Relaxed structures from a DFT study of interstitial C at the C core of the basal 30° Shockley partial in SiC (P63mc)

They can include metastable forms and reference structures, such as a clean host or a free molecule. Learned potentials proposed many of the starting structures, and made any amorphous part.

The defect in the dipole's cell (C449Si448, charge -2), relaxed in r2SCAN:
897
Lattice="19.1785 -20.1684 -0.681 18.2296 20.1684 0.7312 0 0 12.3107" pbc="T T T"
C 15.383 -0.332 0.026
C 19.053 -2.836 0.133
Si 15.475 -2.22 0.142
Si 20.816 -2.201 0.117
Si 11.784 0.265 0.058
C 17.268 -17.958 0.207
Si 20.836 -17.335 0.219
C 15.559 -5.376 0.24
C 20.898 -5.354 0.233
Si 19.104 -4.73 0.211
C 13.729 -2.861 0.198
C 24.433 -2.801 0.18
Si 26.208 -2.138 0.195
C 15.552 -15.437 0.29
C 20.886 -15.442 0.268
Si 19.115 -14.811 0.271
C 19.141 -12.915 0.295
C 24.5 -12.923 0.335
Si 15.586 -12.29 0.32
Si 20.927 -12.292 0.302
C 15.593 -10.406 0.314
C 20.933 -10.399 0.308
Si 17.369 -9.773 0.297
Si 22.715 -9.764 0.334
C 12.034 -7.895 0.33
C 17.361 -7.881 0.273
C 22.706 -7.861 0.321
Si 15.579 -7.259 0.28
Si 20.918 -7.245 0.281
Si 13.774 -4.749 0.265
Si 24.473 -4.697 0.277
C 13.806 -12.907 0.357
C 10.259 -10.396 0.41
C 26.288 -10.401 0.403
Si 12.037 -9.774 0.358
Si 10.256 -7.275 0.38
Si 26.285 -7.212 0.401
C 10.255 -5.406 0.367
C 26.281 -5.298 0.362
Si 10.229 -2.251 0.36
C 10.214 -0.467 0.352
Si 28.071 -9.767 0.471
C 28.067 -7.852 0.49
Si 8.484 -4.779 0.478
C 8.482 -2.919 0.538
C 31.673 -5.35 0.605
Si 29.896 -4.699 0.55
C 29.94 -2.802 0.608
C 3.218 -2.847 0.676
Si 5.002 -2.219 0.662
Si 31.754 -2.193 0.697
C 5.063 -0.329 0.787
C 31.879 -0.298 0.845
Si 8.66 0.248 0.761
Si 3.324 0.311 0.807
Si 30.142 0.343 0.914
Si 35.42 0.32 0.855
C 3.42 2.203 0.908
C 30.202 2.24 1.027
Si 7.046 2.792 0.996
Si 33.74 2.843 0.97
C 7.084 4.694 1.038
Si 5.304 5.338 0.995
C 8.825 2.14 1.071
Si 28.48 2.969 1.141
Si 32.018 5.372 1.068
Si 7.113 7.858 1.068
C 28.49 4.824 1.159
Si 10.699 5.298 1.168
Si 26.71 5.419 1.236
C 10.692 7.219 1.158
C 26.709 7.294 1.224
Si 12.473 7.852 1.228
Si 28.489 7.903 1.162
C 12.466 9.757 1.23
Si 24.927 10.398 1.215
C 24.928 12.275 1.203
C 24.999 2.25 1.312
C 12.502 4.687 1.277
C 23.182 4.75 1.317
Si 16.074 5.345 1.332
Si 21.403 5.37 1.339
C 16.053 7.245 1.292
C 21.384 7.262 1.307
Si 17.826 7.873 1.308
Si 23.153 7.895 1.28
C 17.818 9.763 1.296
C 23.15 9.772 1.259
Si 14.249 10.389 1.271
Si 19.597 10.397 1.292
C 14.254 12.291 1.289
C 19.603 12.289 1.3
Si 12.473 12.922 1.258
Si 17.829 12.914 1.313
Si 23.16 12.909 1.26
C 17.852 14.803 1.347
C 23.174 14.789 1.293
Si 16.082 15.437 1.347
Si 21.413 15.431 1.339
Si 25.073 0.351 1.433
C 14.353 2.187 1.415
C 19.708 2.214 1.42
Si 12.524 2.778 1.354
Si 17.916 2.833 1.419
Si 23.223 2.863 1.366
C 17.866 4.724 1.357
C 16.13 17.332 1.411
Si 17.923 17.963 1.432
C 18.058 -0.323 1.544
C 23.343 -0.299 1.518
Si 19.804 0.318 1.516
C 17.997 19.857 1.523
C 12.76 -0.367 1.622
Si 14.485 0.287 1.563
C 19.936 -17.962 1.746
C 16.394 -2.849 1.685
C 21.731 -2.824 1.681
Si 12.843 -2.246 1.745
Si 18.146 -2.211 1.655
Si 23.5 -2.183 1.682
Si 18.172 -17.332 1.755
C 18.217 -15.442 1.804
Si 16.449 -14.809 1.828
Si 21.797 -14.819 1.818
C 21.819 -12.917 1.841
Si 18.254 -12.293 1.837
C 18.261 -10.405 1.837
Si 20.04 -9.771 1.841
C 14.702 -7.894 1.828
C 20.031 -7.874 1.821
Si 18.248 -7.255 1.805
C 12.914 -5.408 1.826
C 18.227 -5.368 1.761
C 23.582 -5.335 1.817
Si 16.439 -4.741 1.761
Si 21.782 -4.719 1.766
C 27.207 -2.722 1.817
C 16.472 -12.917 1.852
Si 12.925 -12.279 1.905
Si 23.609 -12.298 1.871
C 12.93 -10.405 1.89
C 23.61 -10.396 1.881
Si 14.706 -9.778 1.855
Si 25.395 -9.762 1.93
C 9.364 -7.908 1.927
C 25.388 -7.847 1.929
Si 12.922 -7.279 1.857
Si 23.598 -7.232 1.865
Si 11.136 -4.793 1.895
Si 27.192 -4.655 1.908
C 11.115 -2.927 1.875
Si 9.366 -9.778 1.954
Si 7.59 -7.284 2.001
Si 28.966 -7.224 2.045
C 7.595 -5.421 2.02
C 28.976 -5.317 2.058
Si 5.84 -4.756 2.1
Si 7.653 -2.26 2.112
Si 29.052 -2.16 2.148
Si 32.582 -4.724 2.168
C 5.866 -2.87 2.172
C 32.631 -2.826 2.236
Si 2.356 -2.21 2.232
C 7.729 -0.378 2.243
Si 34.432 -2.202 2.277
C 2.433 -0.316 2.332
Si 0.678 0.316 2.343
Si 6.001 0.283 2.339
Si 27.634 0.548 2.347
C 34.516 -0.308 2.38
Si 32.761 0.328 2.411
C 29.273 -0.294 2.458
C 6.113 2.175 2.496
C 32.844 2.217 2.503
Si 4.348 2.816 2.468
C 4.393 4.714 2.518
Si 31.093 2.859 2.568
C 31.125 4.747 2.613
Si 8.002 5.299 2.603
C 8.008 7.221 2.614
C 27.619 2.367 2.704
Si 9.774 2.726 2.668
C 9.795 4.649 2.673
Si 29.37 5.416 2.69
C 29.377 7.291 2.695
Si 9.793 7.842 2.686
C 9.787 9.755 2.7
C 25.815 9.772 2.747
Si 25.851 2.916 2.821
C 25.827 4.788 2.793
Si 13.388 5.319 2.818
Si 24.053 5.395 2.84
C 13.375 7.228 2.78
C 24.043 7.278 2.816
Si 15.151 7.861 2.821
Si 20.493 7.882 2.845
Si 25.818 7.901 2.769
C 15.144 9.757 2.815
C 20.486 9.767 2.828
Si 11.569 10.39 2.76
Si 16.925 10.391 2.833
Si 22.263 10.4 2.804
C 11.569 12.301 2.782
C 16.932 12.289 2.847
C 22.268 12.285 2.803
Si 15.153 12.913 2.838
Si 20.497 12.913 2.838
C 11.614 2.122 2.881
C 22.358 2.228 2.924
Si 15.236 2.817 2.944
Si 20.577 2.845 2.945
C 15.191 4.711 2.873
C 20.528 4.734 2.889
Si 18.744 5.358 2.888
C 18.721 7.253 2.852
C 15.178 14.806 2.87
C 20.517 14.798 2.873
Si 18.752 15.435 2.895
C 26.053 -0.248 2.987
Si 22.446 0.333 3.037
C 17.044 2.205 2.968
C 18.796 17.328 2.958
C 15.439 -0.339 3.097
C 20.702 -0.313 3.077
Si 17.165 0.308 3.068
C 19.052 -2.836 3.213
Si 15.503 -2.226 3.216
Si 20.813 -2.201 3.197
Si 11.816 0.215 3.154
C 17.269 -17.959 3.282
Si 20.851 -17.34 3.301
C 20.892 -15.447 3.347
Si 19.119 -14.815 3.349
C 15.574 -5.388 3.317
C 20.897 -5.355 3.312
Si 13.792 -4.773 3.341
Si 19.104 -4.731 3.289
C 13.771 -2.889 3.269
C 24.448 -2.788 3.256
Si 26.235 -2.119 3.279
C 15.553 -15.437 3.366
C 13.807 -12.909 3.435
C 19.142 -12.917 3.373
C 24.501 -12.927 3.413
Si 15.587 -12.294 3.397
Si 20.929 -12.295 3.38
C 15.595 -10.412 3.39
C 20.933 -10.401 3.385
Si 12.04 -9.785 3.436
Si 17.372 -9.777 3.374
Si 22.715 -9.766 3.411
C 12.04 -7.911 3.408
C 17.367 -7.886 3.35
C 22.706 -7.863 3.399
Si 15.588 -7.269 3.357
Si 20.919 -7.246 3.359
C 10.253 -5.462 3.442
C 26.283 -5.299 3.438
Si 24.479 -4.691 3.354
C 10.257 -10.398 3.489
C 26.288 -10.404 3.479
Si 28.071 -9.77 3.546
Si 10.255 -7.311 3.454
Si 26.285 -7.213 3.477
Si 10.262 -2.383 3.465
C 28.067 -7.854 3.565
Si 8.487 -4.82 3.55
Si 29.894 -4.701 3.633
C 8.495 -2.969 3.601
C 31.672 -5.351 3.683
C 29.936 -2.804 3.698
Si 5.009 -2.227 3.738
C 3.22 -2.849 3.751
Si 31.749 -2.189 3.782
Si 8.616 0.236 3.789
C 10.28 -0.581 3.916
C 5.112 -0.339 3.874
C 31.858 -0.295 3.941
Si 3.357 0.304 3.886
Si 35.424 0.319 3.929
Si 30.102 0.35 4.009
C 3.443 2.196 3.993
Si 33.741 2.843 4.046
C 8.814 2.118 4.126
C 30.204 2.238 4.111
Si 7.056 2.78 4.069
C 7.086 4.687 4.12
Si 5.31 5.333 4.076
Si 32.019 5.371 4.146
Si 7.114 7.853 4.146
Si 28.474 2.925 4.228
C 28.486 4.799 4.241
C 10.688 7.201 4.235
Si 28.487 7.902 4.241
C 12.497 4.672 4.348
Si 10.685 5.268 4.253
Si 26.712 5.412 4.314
C 26.709 7.29 4.302
Si 12.468 7.844 4.303
C 12.463 9.751 4.307
C 23.149 9.771 4.337
Si 14.247 10.386 4.348
Si 24.927 10.396 4.294
C 24.93 12.272 4.284
Si 12.472 12.921 4.335
Si 23.161 12.904 4.337
C 24.998 2.26 4.386
Si 12.513 2.767 4.422
Si 23.224 2.864 4.442
C 17.866 4.724 4.435
C 23.182 4.751 4.395
Si 16.073 5.344 4.409
Si 21.403 5.37 4.416
C 16.052 7.243 4.369
C 21.384 7.262 4.385
Si 17.826 7.872 4.385
Si 23.153 7.894 4.357
C 17.818 9.763 4.373
Si 19.597 10.396 4.37
C 14.253 12.289 4.367
C 19.604 12.289 4.377
Si 17.829 12.913 4.39
C 17.853 14.802 4.424
C 23.173 14.779 4.368
Si 16.083 15.436 4.424
Si 21.414 15.429 4.416
Si 25.112 0.368 4.494
C 14.354 2.182 4.486
C 19.709 2.214 4.5
Si 17.917 2.833 4.497
C 16.132 17.331 4.487
Si 17.925 17.962 4.507
C 12.868 -0.392 4.646
C 18.06 -0.322 4.634
C 23.363 -0.29 4.58
Si 14.546 0.285 4.614
Si 19.804 0.318 4.601
C 18 19.856 4.593
Si 18.149 -2.211 4.739
C 19.934 -17.963 4.82
Si 18.171 -17.333 4.83
C 18.228 -5.369 4.84
Si 16.441 -4.742 4.842
Si 21.783 -4.718 4.843
C 16.397 -2.85 4.772
C 21.734 -2.821 4.757
Si 12.884 -2.285 4.801
Si 23.504 -2.175 4.755
C 18.216 -15.443 4.881
Si 16.448 -14.809 4.906
Si 21.801 -14.823 4.897
C 16.471 -12.917 4.931
C 21.82 -12.919 4.92
Si 18.254 -12.294 4.915
Si 23.61 -12.298 4.948
C 18.261 -10.406 4.915
Si 14.711 -9.786 4.934
Si 20.04 -9.771 4.919
C 14.714 -7.908 4.906
C 20.032 -7.875 4.9
Si 12.938 -7.303 4.935
Si 18.249 -7.256 4.884
Si 23.598 -7.232 4.941
C 12.945 -5.448 4.904
C 23.583 -5.335 4.892
C 11.198 -3.073 4.901
C 27.198 -2.732 4.898
Si 12.925 -12.28 4.984
C 12.931 -10.406 4.971
C 23.61 -10.397 4.959
Si 9.365 -9.78 5.038
Si 25.395 -9.762 5.006
C 9.364 -7.91 5.015
C 25.388 -7.846 5.006
Si 11.167 -4.879 4.956
Si 27.189 -4.659 4.986
Si 7.591 -7.283 5.086
Si 28.965 -7.226 5.122
C 7.594 -5.417 5.107
C 28.974 -5.321 5.136
Si 5.83 -4.771 5.178
Si 32.584 -4.725 5.244
C 5.846 -2.896 5.247
Si 7.625 -2.314 5.155
Si 29.023 -2.149 5.227
C 32.637 -2.829 5.311
Si 2.355 -2.211 5.306
C 7.76 -0.455 5.269
Si 34.435 -2.203 5.352
C 2.427 -0.317 5.396
Si 0.675 0.315 5.413
Si 6.059 0.278 5.439
C 10.291 -0.628 5.548
C 29.162 -0.264 5.519
C 34.525 -0.308 5.452
Si 32.774 0.329 5.479
C 6.161 2.174 5.604
C 32.848 2.218 5.579
Si 4.372 2.811 5.559
Si 31.097 2.861 5.642
C 4.4 4.71 5.599
C 31.126 4.748 5.69
Si 8.01 5.291 5.684
C 8.01 7.218 5.693
C 27.591 2.37 5.777
Si 9.745 2.6 5.788
C 9.787 4.607 5.763
Si 29.372 5.418 5.76
C 29.377 7.292 5.77
Si 9.792 7.844 5.759
Si 25.817 7.9 5.847
C 9.787 9.757 5.775
C 25.815 9.771 5.826
Si 11.569 10.39 5.836
Si 25.837 2.926 5.896
C 15.189 4.71 5.949
C 25.821 4.795 5.873
Si 13.386 5.318 5.89
Si 24.05 5.398 5.918
C 13.374 7.227 5.854
C 18.721 7.253 5.93
C 24.041 7.28 5.894
Si 15.15 7.861 5.897
Si 20.493 7.882 5.923
C 15.143 9.757 5.892
C 20.486 9.767 5.906
Si 16.924 10.391 5.911
Si 22.263 10.4 5.882
C 11.57 12.301 5.86
C 16.932 12.288 5.924
C 22.268 12.286 5.883
Si 15.153 12.913 5.915
Si 20.498 12.913 5.916
C 15.179 14.805 5.947
C 25.948 -0.286 6.044
C 9.009 -0.077 6.02
C 11.62 2.112 5.959
C 17.04 2.205 6.046
C 22.362 2.228 6.003
Si 15.232 2.817 6.018
Si 20.578 2.845 6.024
C 20.529 4.734 5.967
Si 18.744 5.358 5.966
C 20.518 14.798 5.951
Si 18.752 15.435 5.972
C 18.796 17.328 6.035
Si 11.874 0.223 6.078
Si 22.457 0.334 6.108
Si 27.59 0.552 6.142
C 15.419 -0.336 6.192
C 20.71 -0.312 6.156
Si 17.154 0.308 6.158
C 19.055 -2.836 6.294
C 24.432 -2.801 6.335
Si 15.497 -2.223 6.302
Si 20.817 -2.2 6.276
C 17.268 -17.959 6.359
Si 20.841 -17.336 6.372
C 15.552 -15.437 6.445
C 20.888 -15.443 6.424
Si 19.117 -14.812 6.426
C 17.366 -7.884 6.429
Si 15.586 -7.266 6.435
Si 20.919 -7.246 6.437
C 15.571 -5.383 6.398
C 20.898 -5.355 6.389
Si 13.788 -4.766 6.423
Si 19.105 -4.73 6.369
Si 24.473 -4.697 6.432
C 13.758 -2.877 6.362
Si 10.273 -2.368 6.359
Si 26.208 -2.138 6.351
C 13.806 -12.908 6.515
C 19.141 -12.915 6.451
C 24.502 -12.923 6.492
Si 15.586 -12.293 6.478
Si 20.928 -12.293 6.457
C 15.595 -10.411 6.473
C 20.933 -10.399 6.462
Si 12.038 -9.78 6.516
Si 17.371 -9.776 6.453
Si 22.715 -9.764 6.488
C 12.036 -7.905 6.488
C 22.707 -7.861 6.477
Si 10.252 -7.295 6.542
C 10.252 -5.435 6.527
C 26.281 -5.299 6.517
C 10.257 -10.398 6.57
C 26.288 -10.4 6.556
Si 28.072 -9.768 6.623
C 28.067 -7.853 6.643
Si 26.285 -7.212 6.556
Si 8.484 -4.777 6.634
Si 29.896 -4.699 6.705
C 8.492 -2.898 6.68
C 31.673 -5.35 6.76
C 3.217 -2.847 6.83
C 29.94 -2.802 6.763
Si 5.001 -2.218 6.811
Si 31.754 -2.193 6.852
C 5.072 -0.326 6.927
Si 3.329 0.31 6.95
C 31.879 -0.298 6.999
Si 35.421 0.319 7.006
Si 30.142 0.343 7.069
C 3.427 2.202 7.064
Si 33.74 2.843 7.124
C 30.202 2.24 7.182
Si 7.075 2.795 7.207
C 7.093 4.698 7.207
Si 5.311 5.337 7.153
Si 32.018 5.371 7.224
Si 7.115 7.859 7.221
Si 28.48 2.969 7.296
C 28.49 4.824 7.315
Si 10.689 5.293 7.315
C 10.69 7.217 7.308
Si 28.488 7.901 7.32
C 8.883 2.251 7.431
C 12.496 4.686 7.421
Si 26.71 5.418 7.391
C 16.051 7.244 7.446
C 26.708 7.293 7.381
Si 12.47 7.85 7.378
Si 23.153 7.895 7.436
C 12.465 9.755 7.384
C 23.149 9.772 7.416
Si 14.248 10.388 7.425
Si 19.596 10.397 7.447
Si 24.927 10.397 7.374
C 14.254 12.291 7.445
C 24.929 12.275 7.366
Si 12.473 12.922 7.412
Si 23.159 12.905 7.42
C 24.999 2.251 7.468
Si 12.517 2.785 7.499
Si 23.223 2.863 7.523
C 17.864 4.724 7.512
C 23.182 4.75 7.474
Si 16.071 5.344 7.485
Si 21.403 5.37 7.495
C 21.384 7.262 7.463
Si 17.825 7.873 7.462
C 17.818 9.763 7.451
C 19.603 12.289 7.455
Si 17.828 12.913 7.467
C 17.852 14.802 7.501
C 23.172 14.782 7.454
Si 16.082 15.437 7.502
Si 21.413 15.43 7.495
Si 25.074 0.351 7.589
C 14.344 2.19 7.562
C 19.706 2.214 7.577
Si 17.913 2.833 7.574
C 16.131 17.332 7.565
Si 17.923 17.963 7.584
C 12.711 -0.353 7.719
C 18.055 -0.322 7.713
C 23.344 -0.298 7.676
Si 14.466 0.294 7.686
Si 19.802 0.318 7.679
Si 8.945 0.371 7.702
C 17.998 19.857 7.668
C 21.732 -2.824 7.839
Si 18.145 -2.21 7.819
Si 23.501 -2.183 7.838
C 19.928 -17.959 7.896
Si 18.167 -17.33 7.908
C 18.226 -5.366 7.919
Si 16.438 -4.738 7.921
Si 21.782 -4.719 7.923
C 16.391 -2.846 7.854
Si 12.835 -2.237 7.881
C 18.214 -15.44 7.959
Si 16.447 -14.808 7.983
Si 21.791 -14.811 7.974
C 16.471 -12.915 8.01
C 21.816 -12.911 7.997
Si 18.253 -12.292 7.993
Si 23.608 -12.295 8.025
C 18.26 -10.403 7.994
C 23.61 -10.394 8.036
Si 14.704 -9.775 8.011
Si 20.04 -9.769 7.996
C 14.699 -7.889 7.983
C 20.031 -7.873 7.978
Si 12.918 -7.271 8.011
Si 18.247 -7.254 7.962
Si 23.598 -7.231 8.02
C 12.908 -5.396 7.981
C 23.582 -5.335 7.973
Si 11.13 -4.773 8.032
C 11.102 -2.89 7.972
C 27.207 -2.721 7.972
Si 12.925 -12.277 8.063
C 12.929 -10.402 8.05
Si 9.365 -9.773 8.117
Si 25.395 -9.76 8.084
C 9.363 -7.899 8.095
C 25.388 -7.846 8.084
Si 27.192 -4.655 8.063
Si 7.59 -7.269 8.162
Si 28.966 -7.224 8.199
C 7.596 -5.398 8.182
C 28.976 -5.317 8.213
Si 5.837 -4.745 8.255
Si 32.582 -4.723 8.323
C 5.852 -2.859 8.325
Si 7.619 -2.204 8.28
Si 29.052 -2.16 8.303
C 32.631 -2.826 8.39
Si 2.35 -2.207 8.384
Si 34.432 -2.202 8.431
C 2.416 -0.313 8.473
C 34.518 -0.307 8.532
Si 0.667 0.318 8.489
Si 5.907 0.318 8.518
Si 27.635 0.548 8.502
C 7.563 -0.34 8.615
C 29.273 -0.294 8.614
Si 32.762 0.328 8.565
Si 4.331 2.834 8.629
C 6.088 2.201 8.674
C 32.844 2.217 8.657
Si 31.093 2.859 8.724
C 4.385 4.727 8.675
C 31.125 4.747 8.769
Si 8.008 5.325 8.765
Si 29.371 5.416 8.846
C 8.008 7.238 8.773
Si 9.796 7.853 8.839
C 27.62 2.367 8.859
Si 9.81 2.847 8.923
C 9.815 4.73 8.874
C 25.827 4.788 8.949
C 13.373 7.234 8.932
C 29.377 7.292 8.852
Si 25.818 7.903 8.926
C 9.789 9.762 8.853
C 25.816 9.774 8.904
Si 11.571 10.394 8.914
C 11.571 12.303 8.937
Si 25.852 2.916 8.977
C 15.188 4.712 9.026
C 20.527 4.734 9.045
Si 13.387 5.327 8.969
Si 18.742 5.358 9.043
Si 24.054 5.395 8.996
C 18.72 7.253 9.007
C 24.044 7.279 8.972
Si 15.151 7.863 8.974
Si 20.492 7.882 9
C 15.144 9.759 8.97
C 20.486 9.767 8.984
Si 16.925 10.392 8.988
Si 22.262 10.401 8.961
C 16.932 12.29 9.002
C 22.266 12.286 8.962
Si 15.154 12.915 8.992
Si 20.496 12.914 8.994
C 15.178 14.807 9.025
C 20.516 14.799 9.029
Si 18.751 15.435 9.05
C 26.054 -0.249 9.143
C 11.638 2.198 9.056
C 17.034 2.205 9.122
C 22.357 2.228 9.08
Si 15.229 2.819 9.097
Si 20.575 2.845 9.101
C 18.793 17.328 9.112
C 10.095 -0.364 9.196
C 20.701 -0.313 9.236
Si 11.792 0.299 9.242
Si 17.13 0.309 9.226
Si 22.445 0.334 9.194
C 15.376 -0.329 9.255
C 17.267 -17.958 9.437
Si 19.103 -4.73 9.447
C 13.728 -2.855 9.433
C 19.051 -2.836 9.372
C 24.449 -2.788 9.412
Si 15.475 -2.217 9.375
Si 20.813 -2.2 9.354
Si 26.236 -2.119 9.435
Si 20.829 -17.329 9.453
C 15.552 -15.436 9.522
C 20.882 -15.438 9.501
Si 19.112 -14.809 9.504
C 19.139 -12.913 9.529
Si 20.926 -12.29 9.535
C 15.592 -10.405 9.548
C 20.932 -10.397 9.541
Si 17.369 -9.772 9.53
C 17.36 -7.88 9.506
Si 15.578 -7.257 9.513
Si 20.918 -7.245 9.515
C 15.558 -5.374 9.474
C 20.896 -5.354 9.468
Si 13.773 -4.744 9.5
Si 24.48 -4.691 9.509
Si 10.201 -2.228 9.511
C 13.807 -12.907 9.591
C 24.5 -12.919 9.569
Si 15.586 -12.289 9.554
C 10.258 -10.392 9.646
C 26.288 -10.396 9.636
Si 12.036 -9.771 9.593
Si 22.715 -9.764 9.567
C 12.032 -7.89 9.564
C 22.706 -7.862 9.555
Si 10.253 -7.269 9.614
Si 26.286 -7.211 9.633
C 10.249 -5.398 9.598
C 26.283 -5.298 9.594
Si 28.072 -9.765 9.701
C 28.068 -7.851 9.721
Si 8.481 -4.761 9.71
C 31.673 -5.35 9.838
Si 29.894 -4.7 9.788
C 8.472 -2.891 9.767
C 3.211 -2.847 9.908
C 29.936 -2.803 9.854
Si 4.99 -2.21 9.893
Si 31.749 -2.188 9.937
C 5.013 -0.32 10.027
Si 3.293 0.317 10.041
C 31.86 -0.295 10.096
Si 35.422 0.32 10.083
C 3.408 2.21 10.142
Si 8.617 0.268 10.153
Si 30.103 0.351 10.164
Si 7.041 2.804 10.242
Si 33.74 2.844 10.201
Si 5.302 5.344 10.23
C 30.204 2.238 10.267
C 7.084 4.704 10.276
Si 32.019 5.373 10.301
Si 7.113 7.865 10.302
C 8.833 2.162 10.357
Si 28.475 2.926 10.383
C 28.486 4.8 10.397
Si 10.71 5.338 10.418
C 10.698 7.244 10.399
Si 28.488 7.906 10.397
Si 24.927 10.402 10.45
C 24.929 12.281 10.44
C 24.998 2.26 10.541
C 12.507 4.707 10.512
C 23.182 4.752 10.55
Si 26.712 5.414 10.469
C 16.051 7.245 10.524
C 21.384 7.263 10.54
C 26.71 7.292 10.458
Si 12.477 7.861 10.461
Si 17.825 7.873 10.54
Si 23.154 7.896 10.513
C 12.469 9.763 10.463
C 17.818 9.763 10.529
C 23.15 9.774 10.493
Si 14.251 10.392 10.503
Si 19.596 10.397 10.525
C 14.255 12.293 10.523
C 19.603 12.29 10.533
Si 12.473 12.923 10.49
Si 17.828 12.914 10.545
Si 23.159 12.912 10.494
C 23.173 14.792 10.526
Si 25.113 0.368 10.649
C 14.353 2.197 10.646
Si 12.536 2.807 10.595
Si 23.223 2.864 10.597
C 17.863 4.723 10.59
Si 16.071 5.345 10.564
Si 21.403 5.371 10.571
C 17.852 14.803 10.579
Si 16.082 15.437 10.579
Si 21.411 15.433 10.572
C 16.131 17.332 10.642
C 23.364 -0.29 10.735
C 19.704 2.214 10.654
Si 17.911 2.832 10.652
Si 17.923 17.963 10.662
C 17.998 19.858 10.747
C 12.714 -0.337 10.82
C 18.041 -0.322 10.784
Si 14.457 0.298 10.778
Si 19.793 0.318 10.754
C 16.381 -2.844 10.925
C 21.735 -2.821 10.912
Si 18.137 -2.21 10.893
Si 23.505 -2.175 10.91
C 19.924 -17.959 10.977
Si 18.165 -17.33 10.987
C 18.213 -15.44 11.037
Si 18.244 -7.252 11.039
C 18.222 -5.365 10.995
C 23.583 -5.335 11.047
Si 16.432 -4.736 10.997
Si 21.784 -4.718 10.999
Si 12.82 -2.221 10.965
Si 16.446 -14.807 11.062
Si 21.791 -14.813 11.051
C 16.47 -12.914 11.086
C 21.817 -12.913 11.074
Si 12.925 -12.275 11.138
Si 18.252 -12.291 11.071
Si 23.607 -12.294 11.104
C 12.928 -10.399 11.125
C 18.259 -10.402 11.071
C 23.61 -10.394 11.115
Si 14.703 -9.771 11.089
Si 20.039 -9.769 11.074
C 14.696 -7.885 11.061
C 20.029 -7.872 11.055
Si 12.915 -7.263 11.089
Si 23.598 -7.231 11.097
C 12.901 -5.386 11.058
Si 11.123 -4.748 11.112
Si 27.189 -4.658 11.141
C 11.087 -2.868 11.067
C 27.199 -2.731 11.053
Si 9.367 -9.768 11.191
Si 25.395 -9.759 11.163
C 9.365 -7.891 11.167
C 25.389 -7.845 11.162
Si 7.59 -7.268 11.236
Si 28.966 -7.225 11.278
C 7.596 -5.398 11.257
C 28.974 -5.32 11.292
Si 5.836 -4.746 11.332
Si 32.584 -4.724 11.4
C 5.853 -2.861 11.403
Si 7.629 -2.237 11.364
Si 29.023 -2.149 11.382
C 32.637 -2.829 11.466
Si 2.349 -2.207 11.465
Si 34.435 -2.202 11.509
C 7.652 -0.36 11.572
C 2.406 -0.313 11.566
C 34.527 -0.307 11.609
Si 0.661 0.318 11.576
Si 5.943 0.299 11.57
Si 32.775 0.329 11.635
C 29.162 -0.264 11.674
C 6.096 2.189 11.734
C 32.848 2.219 11.735
Si 4.332 2.828 11.702
Si 31.097 2.861 11.798
C 4.386 4.722 11.75
C 31.126 4.749 11.846
Si 8.006 5.314 11.837
C 8.01 7.232 11.848
C 27.591 2.37 11.932
Si 9.792 2.739 11.926
C 9.8 4.669 11.914
Si 29.372 5.419 11.915
C 29.378 7.293 11.924
Si 9.795 7.86 11.921
C 9.787 9.766 11.934
C 25.822 4.795 12.028
C 13.378 7.237 12.015
C 24.043 7.282 12.049
Si 25.819 7.904 12.002
C 15.145 9.76 12.048
C 25.817 9.776 11.979
Si 11.571 10.395 11.993
Si 22.263 10.402 12.037
C 11.57 12.304 12.016
C 22.267 12.289 12.037
C 11.633 2.169 12.122
Si 25.837 2.927 12.051
C 15.192 4.713 12.108
C 20.528 4.734 12.122
Si 13.394 5.33 12.055
Si 18.743 5.358 12.121
Si 24.051 5.399 12.073
C 18.721 7.253 12.085
Si 15.154 7.865 12.054
Si 20.493 7.882 12.078
C 20.486 9.768 12.062
Si 16.926 10.393 12.066
C 16.932 12.29 12.08
Si 15.154 12.914 12.071
Si 20.496 12.915 12.072
C 15.179 14.806 12.103
C 20.516 14.799 12.106
Si 18.751 15.435 12.128
C 25.948 -0.286 12.199
C 17.038 2.205 12.202
C 22.361 2.228 12.156
Si 15.234 2.818 12.181
Si 20.577 2.845 12.177
C 18.792 17.328 12.192
C 20.708 -0.313 12.305
Si 17.132 0.308 12.305
Si 22.456 0.334 12.26
Si 27.59 0.552 12.297
